Relaxed point defects in C4HfAl4 (P-3m1)

Each is one defect in a periodic cell, named by the atoms that it adds and removes. Nearby atoms may have rearranged, and its site needn't be the most stable one. Unless it was free, the lattice is the bulk crystal's, which may come from another functional.

One Al vacancy (Al55C56Hf14), relaxed in r2SCAN:
125
Lattice="-8.315 -2.8804 0 1.663 8.6412 0 4.989 14.402 -21.9244" pbc="T T T"
C 1.663 14.402 -21.921
C 0.001 17.282 -21.921
C 3.326 17.282 -21.921
Hf 0.001 13.443 -20.591
Hf 3.324 13.442 -20.59
Hf -1.663 16.325 -20.589
Hf 1.663 16.323 -20.585
Hf 4.988 16.324 -20.591
Hf 0 19.202 -20.591
Hf 3.328 19.203 -20.589
C -1.662 12.48 -19.223
C 1.663 12.479 -19.223
C 0 15.361 -19.223
C 3.326 15.36 -19.223
C -1.663 18.242 -19.222
C 1.664 18.241 -19.222
C 4.991 18.241 -19.222
Al -3.331 11.519 -18.312
Al 0.005 11.517 -18.312
Al -1.661 14.406 -18.312
Al 1.663 14.4 -18.289
Al 0 17.283 -18.289
Al 3.328 17.281 -18.289
Al 4.99 20.162 -18.289
C -3.335 11.517 -16.38
C 0.009 11.514 -16.38
C 3.327 11.52 -16.354
C -1.661 14.41 -16.379
C 1.66 14.4 -16.354
C 0.001 17.285 -16.354
C 3.329 17.279 -16.354
Al -1.662 12.48 -16.093
Al -3.325 9.605 -15.997
Al 0.004 9.602 -15.995
Al 1.66 12.479 -15.998
Al -0.003 15.363 -15.994
Al 3.326 15.357 -15.994
Al 4.993 18.239 -15.997
Al -1.664 8.646 -14.152
Al 3.326 11.521 -14.165
Al 1.658 14.399 -14.152
Al 3.33 17.28 -14.151
Al -3.308 11.533 -14.119
Al -0.019 11.531 -14.121
Al -1.663 14.38 -14.118
C -1.663 12.481 -13.992
C -4.984 6.722 -13.844
C -3.33 9.605 -13.845
C 0.004 9.603 -13.85
C 1.661 12.476 -13.845
C -0.005 15.364 -13.849
C 3.325 15.356 -13.849
Al -4.946 6.704 -11.898
Al -1.709 6.715 -11.904
Al -3.333 9.648 -11.899
Al 0.017 9.644 -11.904
Al 1.626 12.453 -11.899
Al 3.353 15.326 -11.904
C 1.68 8.612 -10.969
C -1.646 8.672 -10.969
C 1.628 14.402 -10.969
C -3.329 5.914 -10.868
C -4.989 8.641 -10.948
C -3.458 11.443 -10.868
C 0.133 11.448 -10.868
Al -4.873 4.725 -10.09
Al -1.656 10.701 -10.09
Al -0.124 13.379 -10.09
Al -3.318 7.739 -9.964
Al 0 7.682 -10.012
Al 1.708 10.526 -9.964
Al 3.272 13.421 -9.964
C -4.973 4.79 -8.105
C -1.681 4.794 -8.105
C 0 7.682 -8.072
C -1.661 10.581 -8.105
C -3.318 7.712 -8.029
C 1.685 10.54 -8.029
C 3.296 13.435 -8.029
Al -5.001 2.872 -7.782
Al -3.328 5.777 -7.782
Al -0.03 5.759 -7.764
Al 1.681 8.617 -7.764
Al -1.65 8.67 -7.764
Al 0.014 11.516 -7.782
Al -4.989 8.642 -7.704
Al -6.667 1.929 -5.909
Al -4.976 4.794 -5.928
Al -1.677 4.794 -5.928
Al -3.313 7.69 -5.909
Al -0.001 7.682 -5.918
Al 1.663 10.547 -5.909
Al -1.664 10.578 -5.928
C -4.994 2.879 -5.561
C -1.66 2.879 -5.561
C -3.326 5.767 -5.561
C -0.02 5.763 -5.56
C 1.671 8.625 -5.56
C -1.652 8.659 -5.56
C -4.989 8.642 -5.546
Al -6.651 0 -3.621
Al -4.989 2.881 -3.629
Al -1.662 2.881 -3.629
Al -3.327 5.761 -3.629
Al -0.009 5.761 -3.629
Al -1.659 8.648 -3.629
Al 1.667 8.635 -3.629
C -6.654 1.923 -2.698
C -3.326 1.923 -2.696
C -0.001 1.919 -2.699
C -4.988 4.801 -2.697
C -1.665 4.801 -2.697
C -3.324 7.683 -2.699
C 0 7.682 -2.698
Hf -4.988 0.959 -1.337
Hf -1.662 0.958 -1.338
Hf -6.653 3.839 -1.338
Hf -3.325 3.839 -1.338
Hf 0.001 3.839 -1.338
Hf -4.988 6.719 -1.336
Hf -1.664 6.719 -1.338
C -6.652 0 0
C 0 -0.001 0.001
C -3.326 5.761 0.001
C 0 5.761 0.002
